Relaxed structures: P-6m2 GaSe(0001) on I-42d SiO2(101)

7 cells of GaSe(0001) on 4 of SiO2(101), with [5-4-10] along [010]; the film is strained by +1.9% and −1.8% in the plane and +0.1% along its normal. The learned potential PET-MAD placed the film on the substrate, for up to three pairs of terminations. DFT then relaxed up to 6 Å on each side of the interface, with the rest of the substrate held and the rest of the film rigid, and the same atoms of each slab alone.

The interface (Ga56O80Se56Si40), relaxed in r2SCAN+rVV10:
232
Lattice="-9.7713 0 0 -4.8856 -8.7825 0 0 0 67.2" pbc="T T F"
O -11.186 -6.912 7.43
O -6.301 -6.912 7.43
O -13.116 -8.431 8.737
O -8.231 -8.431 8.737
Si -11.742 -7.487 8.721
Si -6.856 -7.487 8.721
O -10.787 -8.549 9.607
O -5.902 -8.549 9.607
Si -9.269 -0.113 9.803
Si -4.384 -0.113 9.803
O -12.073 -6.427 9.985
O -7.187 -6.427 9.985
O -9.212 -1.653 10.319
O -4.326 -1.653 10.319
O -13.737 -7.892 11.411
O -8.851 -7.892 11.411
Si -12.432 -6.692 11.489
Si -7.546 -6.692 11.489
O -11.154 -3.329 11.497
O -6.268 -3.329 11.497
Si -9.93 -2.277 11.649
Si -5.045 -2.277 11.649
O -7.988 -5.331 12.217
O -3.102 -5.331 12.217
O -11.267 -7.281 12.441
O -6.382 -7.281 12.441
O -5.635 -0.977 12.431
O -0.749 -0.977 12.431
Si -7.426 -3.828 12.535
Si -2.541 -3.828 12.535
O -8.729 -2.899 12.508
O -3.843 -2.899 12.508
Si -10.017 -8.254 12.621
Si -5.131 -8.254 12.621
O -14.13 -8.075 14.016
O -9.244 -8.075 14.016
O -11.687 -3.684 14.016
O -6.801 -3.684 14.016
Si -9.771 -8.154 15.539
Si -4.886 -8.154 15.539
Si -7.329 -3.762 15.539
Si -2.443 -3.762 15.539
O -8.55 -4.814 15.608
O -3.664 -4.814 15.608
O -6.107 -0.422 15.608
O -1.221 -0.422 15.608
O -10.299 -6.716 16.046
O -5.413 -6.716 16.046
O -7.856 -2.325 16.046
O -2.97 -2.325 16.046
O -13.435 -8.618 16.484
O -8.55 -8.618 16.484
O -10.993 -4.227 16.484
O -6.107 -4.227 16.484
Si -9.771 -5.279 16.554
Si -4.886 -5.279 16.554
Si -7.329 -0.887 16.554
Si -2.443 -0.887 16.554
O -9.244 -5.357 18.076
O -4.359 -5.357 18.076
O -6.801 -0.966 18.076
O -1.916 -0.966 18.076
Si -9.771 -5.436 19.599
Si -4.886 -5.436 19.599
Si -7.328 -1.044 19.599
Si -2.443 -1.044 19.599
O -10.993 -6.487 19.668
O -6.107 -6.487 19.668
O -8.55 -2.096 19.668
O -3.664 -2.096 19.668
O -12.741 -8.389 20.106
O -7.856 -8.389 20.106
O -10.299 -3.998 20.106
O -5.413 -3.998 20.106
O -8.55 -5.901 20.544
O -3.664 -5.901 20.544
O -6.107 -1.509 20.544
O -1.221 -1.509 20.544
Si -12.214 -6.952 20.613
Si -7.329 -6.952 20.613
Si -9.771 -2.561 20.613
Si -4.886 -2.561 20.613
O -11.687 -7.03 22.136
O -6.801 -7.03 22.136
O -9.244 -2.639 22.136
O -4.359 -2.639 22.136
Si -12.434 -6.839 23.549
Si -7.538 -6.864 23.56
O -11.2 -3.396 23.608
Si -9.878 -2.486 23.62
Si -5 -2.487 23.62
O -8.773 -7.862 23.748
O -13.67 -7.837 23.728
O -8.059 -5.36 23.736
O -3.17 -5.329 23.709
O -6.298 -3.432 23.669
O -5.563 -0.981 23.895
O -0.65 -0.982 23.931
Si -7.5 -4.055 24.533
Si -2.605 -4.022 24.499
Si -9.997 -8.418 24.661
Si -5.086 -8.409 24.677
O -11.225 -7.167 24.694
O -6.341 -7.19 24.717
O -8.729 -3.002 24.657
O -3.834 -2.973 24.654
O -11.638 -4.606 25.829
O -6.824 -4.661 25.886
O -14.539 -8.69 26.187
O -9.734 -8.724 26.174
O -13.179 -6.578 26.37
Si -6.799 -6.188 26.422
Si -11.672 -6.136 26.355
O -8.261 -6.725 26.514
Si -9.315 -7.691 27.439
Si -4.316 -7.595 27.389
O -10.596 -6.6 27.371
O -5.681 -6.616 27.413
O -13.373 -8.108 28.616
O -8.812 -8.312 28.719
Se -11.499 -7.806 30.968
Se -8.02 -6.522 30.991
Se -4.555 -5.304 30.966
Se -10.841 -4.06 30.974
Se -7.351 -2.786 30.968
Se -3.855 -1.569 30.967
Se -0.393 -0.299 30.97
Ga -7.38 -8.644 32.11
Ga -13.633 -7.403 32.085
Ga -10.147 -6.136 32.133
Ga -6.666 -4.856 32.141
Ga -3.188 -3.616 32.132
Ga -9.473 -2.361 32.12
Ga -5.958 -1.101 32.114
Ga -7.376 -8.635 34.545
Ga -13.651 -7.383 34.532
Ga -5.973 -1.109 34.548
Ga -10.159 -6.124 34.558
Ga -6.666 -4.866 34.563
Ga -3.182 -3.623 34.558
Ga -9.464 -2.365 34.553
Se -11.536 -7.813 35.707
Se -8.046 -6.558 35.707
Se -4.557 -5.303 35.707
Se -10.838 -4.049 35.707
Se -7.348 -2.794 35.707
Se -3.859 -1.54 35.707
Se -0.369 -0.285 35.707
Se -7.356 -8.642 38.989
Se -13.638 -7.387 38.989
Se -10.148 -6.133 38.989
Se -6.658 -4.878 38.989
Se -3.169 -3.623 38.989
Se -9.45 -2.369 38.989
Se -5.96 -1.114 38.989
Ga -9.47 -8.213 40.144
Ga -5.98 -6.958 40.144
Ga -12.261 -5.704 40.144
Ga -8.772 -4.449 40.144
Ga -5.282 -3.195 40.144
Ga -1.792 -1.94 40.144
Ga -8.074 -0.685 40.144
Ga -9.469 -8.216 42.576
Ga -5.98 -6.961 42.576
Ga -12.261 -5.707 42.576
Ga -8.771 -4.452 42.576
Ga -5.282 -3.197 42.576
Ga -1.792 -1.943 42.576
Ga -8.073 -0.688 42.576
Se -7.357 -8.644 43.732
Se -13.639 -7.389 43.732
Se -10.149 -6.135 43.732
Se -6.66 -4.88 43.732
Se -3.17 -3.626 43.732
Se -9.451 -2.371 43.732
Se -5.962 -1.116 43.732
Se -11.534 -7.81 47.009
Se -8.045 -6.555 47.009
Se -4.555 -5.301 47.009
Se -10.836 -4.046 47.009
Se -7.347 -2.792 47.009
Se -3.857 -1.537 47.009
Se -0.367 -0.282 47.009
Ga -7.367 -8.635 48.167
Ga -13.648 -7.38 48.167
Ga -10.159 -6.126 48.167
Ga -6.669 -4.871 48.167
Ga -3.179 -3.616 48.167
Ga -9.461 -2.362 48.167
Ga -5.971 -1.107 48.167
Ga -7.367 -8.638 50.6
Ga -13.649 -7.384 50.6
Ga -10.159 -6.129 50.6
Ga -6.669 -4.874 50.6
Ga -3.18 -3.62 50.6
Ga -9.461 -2.365 50.6
Ga -5.971 -1.111 50.6
Se -11.536 -7.813 51.756
Se -8.046 -6.558 51.756
Se -4.557 -5.303 51.756
Se -10.838 -4.049 51.756
Se -7.348 -2.794 51.756
Se -3.859 -1.54 51.756
Se -0.369 -0.285 51.756
Se -7.356 -8.642 55.039
Se -13.638 -7.387 55.039
Se -10.148 -6.133 55.039
Se -6.658 -4.878 55.039
Se -3.169 -3.623 55.039
Se -9.45 -2.369 55.039
Se -5.96 -1.114 55.039
Ga -9.47 -8.212 56.196
Ga -5.98 -6.957 56.196
Ga -12.262 -5.703 56.196
Ga -8.772 -4.448 56.196
Ga -5.282 -3.193 56.196
Ga -1.793 -1.939 56.196
Ga -8.074 -0.684 56.196
Ga -9.474 -8.211 58.636
Ga -5.984 -6.956 58.636
Ga -12.266 -5.702 58.636
Ga -8.776 -4.447 58.636
Ga -5.286 -3.192 58.636
Ga -1.797 -1.938 58.636
Ga -8.078 -0.683 58.636
Se -7.36 -8.639 59.794
Se -13.642 -7.385 59.794
Se -10.152 -6.13 59.794
Se -6.662 -4.875 59.794
Se -3.172 -3.621 59.794
Se -9.454 -2.366 59.794
Se -5.964 -1.112 59.794
